Relaxed point defects in CaLu2O4 (Pnma)

Each is one defect in a periodic cell, named by the atoms that it adds and removes. Nearby atoms may have rearranged, and its site needn't be the most stable one. Unless it was free, the lattice is the bulk crystal's, which may come from another functional.

One interstitial N atom (Ca12Lu24NO48, charge -2, atomic moments summing to 0.8 μB), loosely relaxed in r2SCAN:
85
Lattice="9.6922 0 0 0 9.8563 0 0 0 11.5486" pbc="T T T"
O 1.273 9.085 0.235
O 1.226 2.381 0.281
O 1.142 5.954 0.293
O 4.069 9.088 1.004
O 4.116 2.342 1.081
N 4.047 5.877 1.128
Lu 8.926 2.509 1.239
Lu 8.899 5.78 1.246
Lu 5.633 0.844 1.341
Lu 5.496 4.127 1.326
Lu 5.598 7.436 1.331
Lu 8.939 9.073 1.264
Ca 2.367 0.851 1.704
Ca 2.305 7.447 1.705
Ca 2.321 4.127 1.774
O 6.929 2.499 2.128
O 6.887 5.756 2.117
O 6.95 9.054 2.146
O 9.601 0.855 2.472
O 9.602 4.145 2.461
O 9.557 7.431 2.497
O 4.881 0.822 3.422
O 4.859 4.102 3.418
O 4.873 7.449 3.409
O 2.078 2.482 3.734
O 2.084 9.068 3.727
O 2.061 5.786 3.761
Ca 7.219 0.85 4.088
Ca 7.197 4.127 4.057
Ca 7.229 7.42 4.053
Lu 0.745 0.851 4.471
Lu 0.734 4.136 4.468
Lu 4.121 5.777 4.514
Lu 0.747 7.425 4.478
Lu 4.115 2.471 4.551
Lu 4.115 9.06 4.569
O 8.916 2.489 4.853
O 8.915 5.784 4.853
O 8.924 9.072 4.851
O 6.142 2.484 5.602
O 6.14 5.78 5.58
O 6.17 9.067 5.609
O 3.61 4.134 6.019
O 3.605 0.837 6.095
O 3.608 7.418 6.082
O 0.727 4.141 6.643
O 0.747 0.847 6.677
O 0.746 7.434 6.679
Lu 5.614 0.857 7.118
Lu 8.935 2.502 7.096
Lu 5.58 4.133 7.108
Lu 8.931 5.777 7.087
Lu 5.623 7.424 7.091
Lu 8.916 9.071 7.072
Ca 2.404 2.488 7.488
Ca 2.404 5.753 7.467
Ca 2.437 9.054 7.561
O 7.66 0.851 7.93
O 7.652 4.141 7.89
O 7.667 7.43 7.923
O 4.998 9.062 8.334
O 5.122 2.487 8.386
O 5.153 5.794 8.361
O 2.811 4.115 8.938
O 0.219 2.546 9.039
O 0.225 5.761 9.03
O 0.195 9.085 9.005
O 2.795 0.881 9.469
O 2.792 7.44 9.454
Ca 7.265 2.521 9.838
Ca 7.295 5.757 9.827
Ca 7.244 9.072 9.847
Lu 0.736 0.879 10.261
Lu 4.042 2.607 10.318
Lu 1.015 4.172 10.321
Lu 4.098 5.794 10.265
Lu 0.733 7.433 10.263
Lu 4.068 9.105 10.319
O 5.597 0.85 10.684
O 5.725 4.134 10.672
O 5.607 7.478 10.678
O 8.398 0.841 11.282
O 8.53 4.143 11.268
O 3.054 4.282 11.301
O 8.389 7.461 11.27

One interstitial N atom (Ca12Lu24NO48, charge +2, atomic moments summing to 0.8 μB), loosely relaxed in r2SCAN:
85
Lattice="9.6922 0 0 0 9.8563 0 0 0 11.5486" pbc="T T T"
N 2.484 6.094 0.075
O 1.278 9.044 0.239
O 1.266 2.464 0.255
O 1.352 5.503 0.517
O 4.068 2.458 0.921
O 3.559 5.796 0.9
O 4.06 9.075 0.918
Lu 5.583 0.826 1.285
Lu 8.941 2.466 1.274
Lu 5.63 4.024 1.323
Lu 5.593 7.487 1.322
Lu 8.939 9.041 1.25
Lu 8.826 5.76 1.357
Ca 2.342 0.834 1.698
Ca 2.409 3.911 1.949
Ca 2.365 7.627 1.99
O 6.886 2.486 2.086
O 6.807 5.77 2.094
O 6.888 9.013 2.074
O 9.601 0.821 2.459
O 9.606 7.4 2.48
O 9.469 4.113 2.556
O 4.536 4.142 3.165
O 4.545 7.407 3.193
O 4.781 0.837 3.309
O 2.038 2.463 3.71
O 2.04 9.08 3.732
O 2.009 5.764 3.755
Ca 7.187 0.836 4.057
Ca 7.297 4.115 4.075
Ca 7.242 7.409 4.097
Lu 0.711 0.842 4.484
Lu 4.093 2.474 4.513
Lu 0.739 4.127 4.534
Lu 4.064 5.768 4.509
Lu 0.725 7.403 4.537
Lu 4.086 9.071 4.527
O 8.897 2.481 4.864
O 8.901 5.774 4.891
O 8.893 9.038 4.852
O 6.117 2.492 5.5
O 6.106 5.774 5.463
O 6.115 9.048 5.51
O 3.576 0.852 6.034
O 3.564 4.104 5.999
O 3.563 7.434 5.999
O 0.727 0.838 6.703
O 0.738 4.121 6.735
O 0.73 7.411 6.731
Lu 5.615 4.111 6.991
Lu 5.6 7.435 7.007
Lu 5.579 0.852 7.066
Lu 8.896 2.472 7.068
Lu 8.921 5.764 7.122
Lu 8.894 9.058 7.069
Ca 2.439 5.789 7.423
Ca 2.44 2.487 7.482
Ca 2.424 9.06 7.467
O 7.61 0.84 7.89
O 7.615 4.131 7.903
O 7.612 7.398 7.901
O 4.891 5.764 8.11
O 5.009 2.513 8.291
O 5.05 9.052 8.301
O 0.062 2.459 9.069
O 0.106 5.767 9.145
O 0.086 9.05 9.065
O 2.779 7.482 9.251
O 2.761 0.854 9.437
O 2.759 4.128 9.416
Ca 7.251 2.465 9.79
Ca 7.249 9.063 9.787
Ca 7.387 5.773 9.884
Lu 4.166 5.788 10.017
Lu 4.051 2.489 10.243
Lu 0.724 4.041 10.222
Lu 0.789 7.482 10.205
Lu 4.052 9.066 10.226
Lu 0.724 0.834 10.277
O 5.578 0.848 10.626
O 5.547 4.199 10.687
O 5.56 7.366 10.678
O 8.391 0.828 11.299
O 8.437 4.15 11.334
O 8.479 7.355 11.315

One interstitial Ni atom (Ca12Lu24NiO48, charge +2, atomic moments summing to 1.9 μB), loosely relaxed in r2SCAN:
85
Lattice="9.6922 0 0 0 9.8563 0 0 0 11.5486" pbc="T T T"
O 1.229 2.455 0.197
O 1.228 5.758 0.197
O 1.288 9.033 0.231
O 4.035 2.469 0.938
O 4.033 5.741 0.94
O 4.028 9.033 0.997
Lu 8.902 2.471 1.248
Lu 8.901 5.741 1.248
Lu 5.596 4.105 1.325
Lu 5.471 0.893 1.444
Lu 5.465 7.315 1.447
Lu 9.132 9.035 1.408
Ca 2.329 0.844 1.695
Ca 2.327 4.105 1.72
Ca 2.325 7.366 1.694
O 6.92 9.033 1.94
O 6.89 2.46 2.117
O 6.889 5.751 2.117
O 9.691 0.899 2.447
O 9.598 4.105 2.424
O 9.689 7.313 2.448
O 4.761 4.107 3.334
O 4.795 0.825 3.429
O 4.797 7.386 3.432
O 2.059 9.035 3.65
O 2.076 2.492 3.68
O 2.075 5.72 3.681
Ca 7.212 0.858 4.12
Ca 7.18 4.106 4.08
Ca 7.212 7.354 4.119
Lu 0.716 4.105 4.449
Lu 0.801 0.853 4.454
Lu 0.801 7.361 4.454
Lu 4.072 2.492 4.554
Lu 4.072 5.72 4.556
Lu 4.052 9.034 4.555
O 8.943 9.035 4.714
O 8.91 2.458 4.821
O 8.911 5.754 4.821
O 6.106 9.035 5.528
O 6.11 2.493 5.571
O 6.112 5.72 5.572
O 3.541 0.827 6.071
O 3.577 4.106 6.108
O 3.542 7.386 6.073
O 0.769 0.838 6.66
O 0.752 4.107 6.683
O 0.768 7.374 6.66
Lu 9.02 9.034 6.888
Lu 5.559 0.834 7.013
Lu 8.903 2.478 7.041
Lu 8.901 5.735 7.041
Lu 5.562 7.38 7.016
Lu 5.593 4.107 7.115
Ca 2.395 2.464 7.487
Ca 2.395 5.75 7.489
Ca 2.443 9.034 7.544
O 7.646 0.795 7.702
O 7.646 7.42 7.712
O 7.63 4.107 7.903
O 5.077 9.035 8.32
O 5.094 2.424 8.38
O 5.093 5.788 8.38
O 0.113 9.035 8.971
O 0.04 2.435 9.063
O 0.044 5.776 9.061
Ca 7.36 9.045 9.206
O 2.792 0.811 9.456
O 2.782 4.106 9.451
O 2.792 7.4 9.456
Ca 7.257 2.48 9.808
Ca 7.257 5.743 9.807
Lu 0.729 0.802 10.248
Lu 0.698 4.106 10.248
Lu 0.729 7.411 10.246
Lu 4.047 2.477 10.262
Lu 4.047 5.733 10.263
Lu 4.084 9.034 10.291
O 5.565 4.106 10.668
O 5.703 0.688 10.762
O 5.702 7.519 10.763
O 8.372 0.678 11.318
O 8.371 4.106 11.279
O 8.372 7.527 11.318
Ni 6.943 9.024 11.5

One interstitial Ni atom (Ca12Lu24NiO48, charge +4, atomic moments summing to 1.9 μB), loosely relaxed in r2SCAN:
85
Lattice="9.6922 0 0 0 9.8563 0 0 0 11.5486" pbc="T T T"
O 1.299 2.459 0.32
O 1.299 5.756 0.322
O 1.314 9.036 0.378
O 4.222 2.39 0.845
O 4.223 5.83 0.845
Lu 5.909 0.966 0.996
Lu 5.908 7.251 0.992
O 4.444 9.034 1.101
Lu 8.992 2.495 1.339
Lu 5.626 4.109 1.29
Lu 8.99 5.722 1.339
Lu 9.036 9.036 1.357
Ca 2.529 0.871 1.746
Ca 2.527 7.345 1.745
Ca 2.408 4.108 1.771
O 6.913 9.041 2.128
O 6.932 2.503 2.165
O 6.93 5.718 2.166
O 9.419 0.833 2.619
O 9.592 4.108 2.585
O 9.415 7.383 2.622
Ni 5.198 9.032 2.923
O 4.631 0.84 3.115
O 4.607 7.384 3.129
O 4.566 4.108 3.173
O 2.077 2.421 3.643
O 2.075 5.792 3.644
O 2.015 9.037 3.665
Ca 7.383 0.916 4.044
Ca 7.358 4.108 4.05
Ca 7.386 7.299 4.044
Lu 0.744 0.85 4.517
Lu 4.103 2.496 4.475
Lu 0.839 4.106 4.549
Lu 4.1 5.715 4.479
Lu 0.744 7.364 4.517
O 5.856 9.034 4.753
O 8.975 2.502 4.92
O 8.975 5.713 4.92
Lu 3.683 9.031 4.938
O 8.88 9.037 4.933
O 6.097 2.446 5.488
O 6.095 5.767 5.488
O 3.556 4.106 5.918
O 3.514 0.926 6.038
O 3.51 7.287 6.043
O 0.778 0.82 6.754
O 0.789 4.107 6.787
O 0.776 7.394 6.754
Lu 5.625 4.107 6.992
Lu 5.567 0.916 7.071
Lu 8.951 2.46 7.12
Lu 8.951 5.754 7.12
Lu 5.566 7.298 7.071
Lu 8.967 9.035 7.104
Ca 2.449 2.487 7.502
Ca 2.448 5.728 7.505
O 7.589 0.785 7.809
O 7.59 7.429 7.807
Ca 2.275 9.036 7.761
O 7.611 4.107 7.877
O 4.77 9.035 8.056
O 4.866 2.495 8.188
O 4.871 5.719 8.191
O 0.014 2.438 9.179
O 0.016 5.777 9.177
O 0.103 9.035 9.165
O 2.76 0.797 9.523
O 2.752 4.107 9.462
O 2.761 7.416 9.523
Ca 7.358 2.513 9.818
Ca 7.357 5.703 9.816
Ca 7.431 9.036 9.802
Lu 4.179 9.036 10.138
Lu 4.072 2.492 10.214
Lu 4.071 5.722 10.214
Lu 0.737 4.108 10.321
Lu 0.759 0.837 10.377
O 5.648 0.809 10.43
Lu 0.758 7.377 10.377
O 5.65 7.407 10.429
O 5.626 4.107 10.599
O 8.291 0.816 11.447
O 8.414 4.109 11.372
O 8.293 7.4 11.446

One interstitial Ni atom (Ca12Lu24NiO48), loosely relaxed in r2SCAN:
85
Lattice="9.6922 0 0 0 9.8563 0 0 0 11.5486" pbc="T T T"
O 1.232 9.032 0.044
O 1.217 2.508 0.079
O 1.215 5.699 0.078
O 4.001 2.478 1.022
O 3.999 5.73 1.02
O 3.98 9.03 1.021
Lu 8.891 2.471 1.164
Lu 8.892 5.737 1.165
Lu 8.92 9.032 1.166
Lu 5.521 0.823 1.423
Ca 2.165 0.99 1.406
Lu 5.554 4.101 1.371
Ca 2.163 7.231 1.387
Lu 5.521 7.379 1.423
Ca 2.313 4.111 1.705
O 6.902 2.462 2.046
O 6.902 5.744 2.047
O 6.907 9.03 2.002
O 9.68 0.829 2.326
O 9.665 4.104 2.331
O 9.682 7.379 2.325
Ni 3.11 9.027 2.699
O 4.869 4.104 3.448
O 5.017 0.805 3.56
O 5.016 7.403 3.56
O 2.107 2.488 3.692
O 2.108 5.709 3.698
Ca 7.265 0.841 4.088
Ca 7.185 4.106 4.101
Ca 7.267 7.372 4.083
O 2.168 9.03 4.288
Lu 0.769 0.83 4.388
Lu 0.728 4.099 4.398
Lu 0.773 7.37 4.385
Lu 4.11 2.45 4.593
Lu 4.11 5.758 4.594
O 8.898 2.471 4.744
O 8.9 5.733 4.742
O 8.924 9.03 4.699
Lu 4.31 9.032 4.833
O 6.206 2.473 5.668
O 6.206 5.733 5.668
O 6.347 9.03 5.771
O 3.618 4.102 6.119
O 3.672 0.868 6.201
O 3.674 7.339 6.201
O 0.695 0.826 6.574
O 0.721 4.101 6.577
O 0.694 7.378 6.573
Lu 8.82 9.031 6.947
Lu 8.879 2.467 6.989
Lu 8.879 5.735 6.988
Lu 5.615 4.103 7.127
Lu 5.65 0.851 7.206
Lu 5.653 7.354 7.205
Ca 2.289 9.031 7.413
Ca 2.358 2.469 7.503
Ca 2.361 5.735 7.503
O 7.67 4.101 7.939
O 7.693 0.834 7.976
O 7.695 7.37 7.977
O 5.148 9.031 8.448
O 5.163 2.482 8.463
O 5.157 5.723 8.459
O 0.286 2.473 8.848
O 0.286 5.731 8.847
O 0.264 9.033 8.817
O 2.797 0.835 9.42
O 2.81 4.102 9.394
O 2.794 7.373 9.424
Ca 7.194 2.473 9.82
Ca 7.193 5.733 9.818
Ca 7.176 9.031 9.855
Lu 0.684 0.811 10.096
Lu 0.725 4.102 10.148
Lu 0.68 7.396 10.09
Lu 4.044 2.469 10.308
Lu 4.044 5.736 10.306
Lu 4.017 9.032 10.285
O 5.548 4.104 10.744
O 5.526 0.812 10.766
O 5.526 7.393 10.766
O 8.425 0.822 11.185
O 8.404 4.104 11.191
O 8.424 7.383 11.185

One interstitial Ni atom (Ca12Lu24NiO48, charge +1, atomic moments summing to 1 μB), loosely relaxed in r2SCAN:
85
Lattice="9.6922 0 0 0 9.8563 0 0 0 11.5486" pbc="T T T"
O 1.21 2.53 0.111
O 1.258 5.739 0.147
O 1.27 9.047 0.134
O 4.095 9.02 0.917
O 4.026 2.468 0.984
O 4.03 5.749 1.013
Lu 8.88 2.489 1.191
Lu 8.904 5.744 1.203
Lu 8.93 9.038 1.199
Lu 5.601 0.845 1.317
Ca 2.137 1.06 1.447
Lu 5.556 4.107 1.358
Lu 5.593 7.372 1.37
Ca 2.212 7.244 1.529
Ca 2.33 4.126 1.712
O 6.92 9.042 2.048
O 6.896 2.46 2.095
O 6.912 5.738 2.093
O 9.679 0.84 2.351
O 9.658 4.107 2.368
O 0.017 7.392 2.353
Ni 3.481 9.299 2.648
O 4.826 0.688 3.43
O 4.821 4.079 3.41
O 4.892 7.427 3.484
O 2.084 2.474 3.675
O 2.092 5.736 3.674
O 2.166 9.003 3.976
Ca 7.213 0.799 4.077
Ca 7.189 4.084 4.082
Ca 7.208 7.361 4.107
Lu 0.752 0.826 4.415
Lu 0.735 4.099 4.423
Lu 0.74 7.365 4.433
Lu 4.092 2.419 4.561
Lu 4.103 5.731 4.563
O 8.917 9.031 4.73
O 8.902 2.453 4.766
O 8.903 5.739 4.77
Lu 4.226 8.962 4.934
O 6.147 2.421 5.592
O 6.162 5.735 5.622
O 6.276 9.013 5.722
O 3.598 4.071 6.076
O 3.63 0.833 6.177
O 3.63 7.305 6.203
O 0.713 0.808 6.606
O 0.729 4.102 6.61
O 0.709 7.394 6.614
Lu 8.903 2.461 7.009
Lu 8.896 5.733 7.017
Lu 8.84 9.026 6.975
Lu 5.603 4.09 7.087
Lu 5.643 0.844 7.184
Lu 5.648 7.327 7.207
Ca 2.375 2.463 7.512
Ca 2.371 5.725 7.521
Ca 2.274 9.025 7.536
O 7.655 4.092 7.898
O 7.681 0.83 7.951
O 7.681 7.369 7.961
O 5.123 2.483 8.41
O 5.128 5.692 8.427
O 5.137 9.02 8.404
O 0.252 2.478 8.903
O 0.25 5.755 8.908
O 0.229 9.033 8.889
O 2.785 0.822 9.424
O 2.799 4.111 9.407
O 2.793 7.39 9.419
Ca 7.209 2.48 9.797
Ca 7.211 5.73 9.819
Ca 7.221 9.028 9.836
Lu 0.689 0.823 10.145
Lu 0.729 4.119 10.177
Lu 0.708 7.399 10.165
Lu 4.05 2.477 10.282
Lu 4.05 5.746 10.303
Lu 4.056 9.031 10.251
O 5.568 0.834 10.692
O 5.554 4.104 10.726
O 5.566 7.375 10.716
O 8.416 0.828 11.224
O 8.407 4.12 11.222
O 8.428 7.391 11.229

One interstitial Ni atom (Ca12Lu24NiO48, charge +3, atomic moments summing to 2.9 μB), loosely relaxed in r2SCAN:
85
Lattice="9.6922 0 0 0 9.8563 0 0 0 11.5486" pbc="T T T"
O 1.287 2.451 0.338
O 1.287 5.765 0.339
O 1.304 9.036 0.373
O 4.253 2.355 0.818
O 4.254 5.862 0.817
Lu 5.968 0.975 0.916
Lu 5.97 7.24 0.911
O 4.459 9.034 0.903
Lu 5.61 4.109 1.289
Lu 8.981 2.493 1.362
Lu 8.981 5.723 1.362
Lu 9.048 9.036 1.385
Ca 2.55 0.875 1.732
Ca 2.55 7.339 1.733
Ca 2.398 4.107 1.788
O 6.912 2.502 2.167
O 6.912 5.716 2.166
O 6.917 9.037 2.151
O 9.398 0.832 2.645
O 9.555 4.108 2.612
O 9.397 7.384 2.646
Ni 5.191 9.033 2.723
O 4.502 4.109 3.135
O 4.564 0.76 3.207
O 4.557 7.455 3.213
O 2.06 2.435 3.619
O 2.058 5.779 3.62
O 2.027 9.038 3.658
Ca 7.365 0.888 4.106
Ca 7.367 4.109 4.053
Ca 7.366 7.329 4.107
Lu 0.775 0.838 4.526
Lu 4.088 2.494 4.469
Lu 4.087 5.72 4.472
Lu 0.776 7.379 4.525
Lu 0.836 4.105 4.561
O 8.979 2.494 4.935
O 8.98 5.721 4.934
Lu 3.803 9.034 4.88
O 8.928 9.037 4.929
O 5.973 9.036 5.382
O 6.089 2.457 5.456
O 6.089 5.757 5.456
O 3.533 4.107 5.903
O 3.476 0.912 6.012
O 3.475 7.303 6.015
O 0.767 0.816 6.773
O 0.795 4.108 6.797
O 0.767 7.398 6.773
Lu 5.591 0.845 7.029
Lu 5.613 4.107 6.982
Lu 5.591 7.369 7.03
Lu 8.965 2.461 7.126
Lu 8.964 5.753 7.126
Lu 8.947 9.034 7.097
Ca 2.474 2.482 7.487
Ca 2.473 5.735 7.49
Ca 2.318 9.037 7.699
O 7.603 0.81 7.835
O 7.603 7.404 7.835
O 7.606 4.107 7.873
O 4.828 2.49 8.138
O 4.83 5.725 8.139
O 4.754 9.036 8.097
O 0.008 2.444 9.196
O 0.009 5.771 9.196
O 0.061 9.035 9.186
O 2.747 0.799 9.524
O 2.752 4.107 9.478
O 2.748 7.415 9.525
Ca 7.364 2.517 9.792
Ca 7.364 5.699 9.791
Ca 7.415 9.037 9.776
Lu 4.092 2.485 10.175
Lu 4.091 5.728 10.174
Lu 4.161 9.037 10.155
Lu 0.741 4.108 10.335
Lu 0.762 0.835 10.372
O 5.673 0.828 10.369
Lu 0.761 7.379 10.372
O 5.674 7.387 10.366
O 5.634 4.107 10.582
O 8.42 4.108 11.385
O 8.246 0.818 11.478
O 8.248 7.398 11.476

One interstitial Fe atom (Ca12FeLu24O48, charge +2, atomic moments summing to 3.8 μB), loosely relaxed in r2SCAN:
85
Lattice="9.6922 0 0 0 9.8563 0 0 0 11.5486" pbc="T T T"
O 1.299 2.454 0.323
O 1.299 5.761 0.324
O 1.275 9.036 0.359
O 4.23 2.385 0.817
O 4.229 5.829 0.819
O 4.312 9.036 0.848
Lu 5.939 0.964 0.972
Lu 5.935 7.252 0.974
Lu 8.994 2.491 1.348
Lu 5.615 4.107 1.283
Lu 8.993 5.725 1.348
Lu 9.002 9.036 1.381
Ca 2.548 0.877 1.724
Ca 2.546 7.34 1.725
Ca 2.425 4.108 1.78
O 6.94 2.519 2.134
O 6.938 5.698 2.135
O 6.891 9.036 2.128
O 9.423 0.833 2.626
O 9.575 4.108 2.594
O 9.425 7.382 2.625
Fe 4.989 9.038 2.723
O 4.693 0.899 3.177
O 4.547 4.107 3.159
O 4.691 7.321 3.18
O 2.063 2.441 3.627
O 2.063 5.774 3.627
O 2.075 9.036 3.671
Ca 7.348 4.108 4.049
Ca 7.305 0.864 4.071
Ca 7.304 7.352 4.071
Lu 0.771 0.836 4.514
Lu 4.094 2.493 4.484
Lu 4.094 5.722 4.484
Lu 0.77 7.38 4.515
Lu 0.832 4.108 4.553
O 8.973 2.491 4.919
O 8.973 5.725 4.919
Lu 3.858 9.034 4.912
O 8.929 9.036 4.908
O 6.106 2.461 5.481
O 6.105 5.753 5.48
O 6.009 9.036 5.462
O 3.532 4.108 5.945
O 3.491 0.916 6.031
O 3.491 7.299 6.032
O 0.755 0.814 6.758
O 0.78 4.107 6.789
O 0.755 7.4 6.759
Lu 5.601 0.838 7.046
Lu 5.608 4.107 6.991
Lu 5.601 7.376 7.046
Lu 8.954 2.461 7.116
Lu 8.955 5.753 7.116
Lu 8.927 9.034 7.084
Ca 2.477 2.484 7.485
Ca 2.478 5.732 7.486
Ca 2.307 9.037 7.703
O 7.609 0.812 7.867
O 7.608 4.108 7.884
O 7.608 7.402 7.867
O 4.757 9.035 8.109
O 4.84 2.487 8.155
O 4.841 5.727 8.156
O 0.02 2.445 9.181
O 0.02 5.769 9.18
O 0.079 9.035 9.155
O 2.739 0.805 9.517
O 2.757 4.107 9.467
O 2.74 7.408 9.517
Ca 7.363 2.511 9.81
Ca 7.363 5.705 9.81
Ca 7.401 9.035 9.796
Lu 4.087 2.482 10.181
Lu 4.087 5.732 10.182
Lu 4.136 9.036 10.176
Lu 0.749 4.108 10.324
Lu 0.746 0.826 10.373
O 5.665 0.826 10.401
Lu 0.747 7.388 10.373
O 5.664 7.388 10.403
O 5.638 4.107 10.579
O 8.275 0.825 11.45
O 8.438 4.108 11.369
O 8.276 7.39 11.449

One interstitial Fe atom (Ca12FeLu24O48, charge +4, atomic moments summing to 3.8 μB), loosely relaxed in r2SCAN:
85
Lattice="9.6922 0 0 0 9.8563 0 0 0 11.5486" pbc="T T T"
O 1.255 2.44 0.27
O 1.256 5.775 0.271
O 4.14 2.504 0.831
O 4.14 5.71 0.831
O 4.017 9.036 0.823
Lu 8.497 9.04 0.765
O 0.977 9.034 1.026
Lu 5.592 0.852 1.244
Lu 5.705 4.107 1.195
Lu 5.591 7.364 1.243
Lu 8.953 2.504 1.28
Lu 8.953 5.714 1.282
Ca 2.548 0.934 1.713
Ca 2.54 4.108 1.712
Ca 2.548 7.28 1.713
O 6.924 2.414 2.113
O 6.924 5.801 2.114
O 6.876 9.035 2.087
O 9.498 0.846 2.638
O 9.383 4.108 2.602
O 9.513 7.361 2.647
Fe 0.337 9.035 2.823
O 4.561 0.832 3.128
O 4.562 7.384 3.128
O 4.757 4.108 3.16
O 2.101 2.514 3.591
O 2.103 5.698 3.592
O 2.06 9.037 3.634
Ca 7.396 0.882 4.023
Ca 7.261 4.109 3.974
Ca 7.392 7.334 4.023
Lu 4.16 2.499 4.411
Lu 4.16 5.716 4.412
Lu 4.196 9.036 4.39
Lu 0.78 4.107 4.463
O 9.305 9.034 4.642
Lu 1.123 0.974 4.793
Lu 1.118 7.235 4.791
O 9.097 2.366 4.922
O 9.092 5.845 4.921
O 6.161 2.456 5.433
O 6.161 5.759 5.433
O 6.171 9.036 5.38
O 3.424 0.823 5.842
O 3.427 7.393 5.844
O 3.589 4.107 5.934
O 0.791 4.107 6.706
O 0.815 0.801 6.899
Lu 5.618 0.84 6.924
O 0.814 7.411 6.897
Lu 5.617 7.375 6.925
Lu 5.594 4.108 6.988
Lu 8.929 2.491 7.092
Lu 8.928 5.722 7.092
Lu 9.031 9.035 7.163
Ca 2.523 2.521 7.49
Ca 2.523 5.695 7.489
Ca 2.593 9.035 7.512
O 7.61 0.796 7.783
O 7.608 4.106 7.839
O 7.61 7.418 7.784
O 4.866 2.435 8.122
O 4.865 5.779 8.122
O 4.948 9.036 8.13
O 0.026 2.507 9.117
O 0.024 5.71 9.118
O 9.606 9.035 9.258
O 2.772 4.109 9.429
O 2.753 0.786 9.497
O 2.752 7.428 9.496
Ca 7.114 9.037 9.527
Ca 7.307 2.496 9.798
Ca 7.307 5.724 9.798
Lu 0.725 0.923 10.216
Lu 4.116 2.461 10.18
Lu 4.117 5.756 10.18
Lu 0.725 7.293 10.219
Lu 4.125 9.035 10.205
Lu 0.786 4.108 10.323
O 5.643 4.108 10.509
O 5.628 0.814 10.553
O 5.63 7.401 10.553
O 8.363 0.943 11.252
O 8.365 7.274 11.256
O 8.402 4.109 11.388

One interstitial Fe atom (Ca12FeLu24O48, atomic moments summing to 2 μB), loosely relaxed in r2SCAN:
85
Lattice="9.6922 0 0 0 9.8563 0 0 0 11.5486" pbc="T T T"
O 1.258 2.462 0.168
O 1.255 5.752 0.168
O 1.239 9.035 0.173
O 3.988 2.491 1.013
O 3.986 5.717 1.014
O 3.883 9.033 1.073
Lu 8.888 2.463 1.196
Lu 8.886 5.75 1.196
Lu 8.946 9.035 1.225
Lu 5.456 0.827 1.447
Lu 5.548 4.103 1.364
Lu 5.454 7.38 1.449
Ca 2.281 0.82 1.677
Ca 2.309 4.105 1.694
Ca 2.278 7.39 1.676
O 6.887 2.461 2.095
O 6.886 5.749 2.097
O 6.902 9.034 2.105
O 9.651 0.844 2.369
O 9.624 4.107 2.365
O 9.649 7.37 2.369
O 4.797 4.106 3.417
O 4.812 0.823 3.492
O 4.813 7.389 3.493
O 2.064 2.477 3.7
O 2.063 5.737 3.701
O 2.055 9.035 3.705
Ca 7.169 0.831 4.087
Ca 7.157 4.106 4.082
Ca 7.169 7.381 4.085
Lu 0.738 0.84 4.399
Lu 0.702 4.107 4.41
Lu 0.737 7.375 4.399
Lu 4.065 2.477 4.598
Lu 4.065 5.734 4.599
Lu 4.053 9.034 4.606
O 8.903 9.036 4.719
O 8.886 2.464 4.783
O 8.886 5.75 4.783
O 6.124 2.483 5.605
O 6.124 5.729 5.605
O 6.137 9.035 5.597
O 3.579 0.824 6.135
O 3.589 4.106 6.139
O 3.578 7.389 6.134
O 0.745 0.818 6.592
O 0.745 4.107 6.608
O 0.744 7.395 6.592
Lu 8.971 9.035 6.881
Lu 8.918 2.475 7.016
Lu 8.917 5.738 7.017
Lu 5.597 0.825 7.096
Lu 5.603 4.106 7.131
Lu 5.598 7.387 7.096
Ca 2.382 2.463 7.53
Ca 2.382 5.753 7.531
Ca 2.406 9.035 7.565
O 7.688 0.826 7.787
O 7.688 7.388 7.79
O 7.667 4.106 7.914
O 5.128 2.451 8.413
O 5.126 5.761 8.412
O 5.152 9.034 8.386
O 0.264 2.455 8.928
O 0.263 5.759 8.928
O 0.236 9.036 8.91
O 2.828 0.811 9.421
O 2.804 4.104 9.427
O 2.827 7.399 9.421
Ca 7.62 9.039 9.404
Ca 7.212 2.465 9.818
Ca 7.209 5.751 9.817
Lu 0.781 0.825 10.217
Lu 0.735 4.107 10.212
Lu 0.779 7.389 10.217
Lu 4.055 2.464 10.315
Lu 4.053 5.744 10.316
Lu 4.154 9.032 10.318
O 5.566 4.105 10.717
O 5.579 0.866 10.788
O 5.574 7.338 10.789
O 8.439 0.824 11.177
O 8.41 4.107 11.211
O 8.434 7.393 11.177
Fe 6.637 9.027 11.449
